Relaxed structures from a DFT study of these cases:
- H2 adsorbed on AlN(0001), with NH2 on three in four of the top Al atoms and NH3 on the rest, carrying the product of N-H* + Ru(EtCp)2 → N-Ru(EtCp)* + EtCpH
- the reaction Ru(EtCp)* + H2 → RuH* + EtCpH on AlN(0001), with NH2 on three in four of the top Al atoms and NH3 on the rest, carrying the product of N-H* + Ru(EtCp)2 → N-Ru(EtCp)* + EtCpH

They can include metastable forms and reference structures, such as a clean host or a free molecule. Learned potentials proposed many of the starting structures, and made any amorphous part.

A slab (Al48C7H44N60Ru), relaxed in r2SCAN+rVV10 with the first 57 atoms held:
160
Lattice="10.7517 0 0 -5.3759 9.3113 0 0 0 30" pbc="T T F"
H 1.787 0.009 6
H -0.886 1.552 6
H 1.786 3.095 6
H 7.163 3.113 6
H 4.49 4.656 6
H 1.787 6.216 6
H 7.163 6.199 6
H -0.885 7.759 6
H 1.787 9.303 6
N 7.169 0.002 7.022
N 4.48 1.552 7.023
N 9.854 1.552 7.022
N 1.793 3.106 7.022
N 7.169 3.103 7.022
N -0.896 4.656 7.023
N 4.478 4.656 7.022
N -3.583 6.209 7.023
N 1.793 6.206 7.022
N -0.897 7.76 7.023
N 4.48 7.759 7.023
N -3.583 9.31 7.023
Al 3.621 0.063 7.587
Al 0.896 1.552 7.617
Al 6.199 1.552 7.587
Al 3.62 3.04 7.587
Al -1.755 3.167 7.587
Al 0.823 4.656 7.587
Al 6.272 4.656 7.617
Al -1.755 6.144 7.587
Al 3.62 6.271 7.587
Al 0.896 7.76 7.617
Al 6.199 7.759 7.587
Al 3.621 9.248 7.587
N 3.584 0 9.482
N 8.96 0 9.482
N 0.896 1.552 9.482
N 6.272 1.552 9.482
N -1.792 3.104 9.482
N 3.584 3.104 9.482
N 0.896 4.656 9.482
N 6.272 4.656 9.482
N -1.792 6.208 9.482
N 3.584 6.208 9.482
N -4.48 7.759 9.482
N 0.896 7.759 9.482
Al 1.792 0 10.07
Al 7.168 0 10.07
Al -0.896 1.552 10.07
Al 4.48 1.552 10.07
Al 1.792 3.104 10.07
Al 7.168 3.104 10.07
Al -0.896 4.656 10.07
Al 4.48 4.656 10.07
Al -3.584 6.208 10.07
Al 1.792 6.208 10.07
Al -0.896 7.759 10.07
Al 4.48 7.759 10.07
N 1.79 0.005 11.95
N -0.89 1.55 11.948
N 7.165 3.109 11.948
N 1.794 6.209 11.948
N 1.787 9.309 11.946
N 4.478 1.554 11.955
N 1.791 3.099 11.953
N -0.897 4.657 11.956
N 4.486 4.653 11.953
N 7.165 6.208 11.952
N -0.894 7.76 11.951
N 4.482 7.759 11.957
Al 3.58 0.002 12.564
Al 8.955 0.003 12.555
Al 0.897 1.551 12.586
Al 6.273 1.555 12.559
Al 3.582 3.106 12.578
Al 8.958 3.096 12.555
Al 0.902 4.654 12.558
Al 6.274 4.658 12.585
Al -1.798 6.212 12.562
Al 3.587 6.201 12.564
Al -4.473 7.765 12.571
Al 0.898 7.757 12.566
N 8.945 0 14.435
N 6.279 1.555 14.437
N 8.961 3.093 14.433
N 0.893 4.658 14.438
N 3.591 6.201 14.446
N 0.899 7.753 14.44
N -1.791 9.309 14.444
N 0.894 1.548 14.465
N 3.578 3.103 14.462
N 6.282 4.659 14.466
N -1.795 6.213 14.451
N -4.475 7.773 14.456
Al 7.149 0.003 15.047
Al 4.489 1.54 15.036
Al -0.9 4.652 14.962
Al -0.888 7.774 15.034
Al 4.476 7.762 14.973
Al 1.808 0.012 15.102
Al 9.855 1.54 15.066
Al 1.783 3.106 15.089
Al 7.173 3.101 15.064
Al 4.486 4.643 15.094
Al 1.795 6.202 15.062
Al 7.161 6.215 15.093
N 1.924 0.018 16.933
N 9.859 1.411 16.928
N 4.585 1.535 16.909
N 1.613 3.135 16.943
N 7.272 3.175 16.932
N -0.937 4.52 16.905
N 4.447 4.713 16.936
N 1.962 6.238 16.912
N 7.057 6.312 16.939
N -0.742 7.779 16.912
N 4.495 7.839 16.914
N 1.727 9.205 16.924
H 5.167 2.332 17.147
H -1.805 3.982 17.143
H 2.818 5.702 17.123
H 1.892 8.206 17.108
H -0.082 3.987 17.178
H 0.016 7.154 17.165
H 4.518 8.85 17.175
H 3.667 1.763 17.275
H -0.08 1.879 17.315
H 6.554 3.81 17.269
H -3.49 7.242 17.301
H 5.327 7.343 17.252
H 3.664 7.396 17.309
H 7.881 0.358 17.379
H 9.076 1.874 17.376
H 1.805 2.226 17.354
H 7.113 2.313 17.449
H 2.152 3.828 17.443
H 5.174 5.25 17.394
H -0.973 5.406 17.396
H -1.579 7.416 17.357
H 4.181 3.943 17.529
H -2.589 9.282 17.465
H 1.15 0.159 17.564
H 7.412 5.61 17.572
H 1.268 5.88 17.555
Ru 5.378 0.042 18.29
H 3.457 2.587 19.311
H 5.818 3.625 19.317
C 4.831 1.13 20.049
H -0.436 7.079 20.003
C -0.242 8.145 20.015
C 1.047 8.749 20.043
C -1.241 9.184 20.029
C 6.242 0.87 20.067
C 4.168 2.472 20.139
H 4.602 4.598 20.149
H 1.992 8.223 20.055
H -2.313 9.051 20.101
H 7.024 1.611 20.152
C 5.137 3.647 20.17
H 3.553 2.491 21.046
H 5.746 3.622 21.075

A slab (Al48H36N60Ru), relaxed in r2SCAN+rVV10 with the first 57 atoms held:
145
Lattice="10.7517 0 0 -5.3759 9.3113 0 0 0 30" pbc="T T F"
H 1.787 0.009 6
H -0.886 1.552 6
H 1.786 3.095 6
H 7.163 3.113 6
H 4.49 4.656 6
H 1.787 6.216 6
H 7.163 6.199 6
H -0.885 7.759 6
H 1.787 9.303 6
N 7.169 0.002 7.022
N 4.48 1.552 7.023
N 9.854 1.552 7.022
N 1.793 3.106 7.022
N 7.169 3.103 7.022
N -0.896 4.656 7.023
N 4.478 4.656 7.022
N -3.583 6.209 7.023
N 1.793 6.206 7.022
N -0.897 7.76 7.023
N 4.48 7.759 7.023
N -3.583 9.31 7.023
Al 3.621 0.063 7.587
Al 0.896 1.552 7.617
Al 6.199 1.552 7.587
Al 3.62 3.04 7.587
Al -1.755 3.167 7.587
Al 0.823 4.656 7.587
Al 6.272 4.656 7.617
Al -1.755 6.144 7.587
Al 3.62 6.271 7.587
Al 0.896 7.76 7.617
Al 6.199 7.759 7.587
Al 3.621 9.248 7.587
N 3.584 0 9.482
N 8.96 0 9.482
N 0.896 1.552 9.482
N 6.272 1.552 9.482
N -1.792 3.104 9.482
N 3.584 3.104 9.482
N 0.896 4.656 9.482
N 6.272 4.656 9.482
N -1.792 6.208 9.482
N 3.584 6.208 9.482
N -4.48 7.759 9.482
N 0.896 7.759 9.482
Al 1.792 0 10.07
Al 7.168 0 10.07
Al -0.896 1.552 10.07
Al 4.48 1.552 10.07
Al 1.792 3.104 10.07
Al 7.168 3.104 10.07
Al -0.896 4.656 10.07
Al 4.48 4.656 10.07
Al -3.584 6.208 10.07
Al 1.792 6.208 10.07
Al -0.896 7.759 10.07
Al 4.48 7.759 10.07
N -0.89 1.551 11.947
N 1.787 9.309 11.945
N 1.792 0.005 11.95
N 4.48 1.554 11.951
N 1.792 3.103 11.951
N 7.165 3.11 11.951
N -0.896 4.654 11.96
N 4.485 4.653 11.951
N 1.789 6.212 11.95
N 7.164 6.205 11.952
N -0.894 7.756 11.952
N 4.481 7.758 11.957
Al 3.588 0.002 12.555
Al 8.953 0.005 12.556
Al 0.897 1.556 12.576
Al 6.274 1.553 12.566
Al 3.585 3.104 12.571
Al 8.956 3.095 12.562
Al 0.902 4.657 12.567
Al 6.27 4.656 12.588
Al -1.798 6.207 12.562
Al 3.581 6.199 12.56
Al -4.474 7.762 12.56
Al 0.898 7.762 12.579
N 8.955 0.002 14.431
N 6.276 1.554 14.438
N 8.962 3.089 14.442
N 3.58 6.199 14.438
N -4.474 7.769 14.448
N -1.784 9.309 14.435
N 0.905 1.555 14.455
N 3.581 3.1 14.454
N 0.898 4.66 14.454
N 6.27 4.663 14.47
N -1.803 6.203 14.452
N 0.891 7.766 14.457
Al 1.809 0.005 15.047
Al 4.488 1.549 15.031
Al -0.899 4.647 14.977
Al -0.895 7.765 15.033
Al 4.468 7.758 14.958
Al 7.173 0.007 15.089
Al 9.861 1.537 15.071
Al 1.796 3.11 15.073
Al 7.169 3.104 15.08
Al 4.476 4.649 15.097
Al 1.791 6.216 15.087
Al 7.15 6.213 15.086
N 1.917 0.085 16.922
N 9.911 1.391 16.927
N 4.596 1.535 16.931
N 1.69 3.181 16.931
N 7.248 3.259 16.936
N -0.942 4.488 16.917
N 4.503 4.579 16.936
N 1.688 6.287 16.939
N 7.017 6.296 16.94
N -0.96 7.64 16.932
N 4.503 7.815 16.893
N 1.843 9.287 16.911
H 5.597 1.537 17.12
H -1.692 6.949 17.11
H 1.63 1.025 17.173
H -0.295 3.734 17.164
H -1.907 4.174 17.183
H 5.302 7.245 17.206
H 1.736 7.269 17.227
H 4.583 8.825 17.159
H -0.017 1.838 17.317
H 4.308 2.45 17.291
H 6.349 3.608 17.268
H 1.591 4.114 17.315
H -0.094 7.234 17.288
H 3.642 7.44 17.279
H 9.13 1.783 17.436
H 7.366 2.367 17.407
H -0.621 5.3 17.434
H -4.143 8.839 17.415
H 8.032 0.209 17.457
H 2.345 2.692 17.527
H 3.666 4.375 17.457
H 5.073 5.229 17.458
H 7.201 5.452 17.469
H 2.401 5.805 17.471
H -3.399 7.084 17.476
H 1.041 9.204 17.545
Ru -1.465 9.273 18.035
H -0.081 9.206 18.885
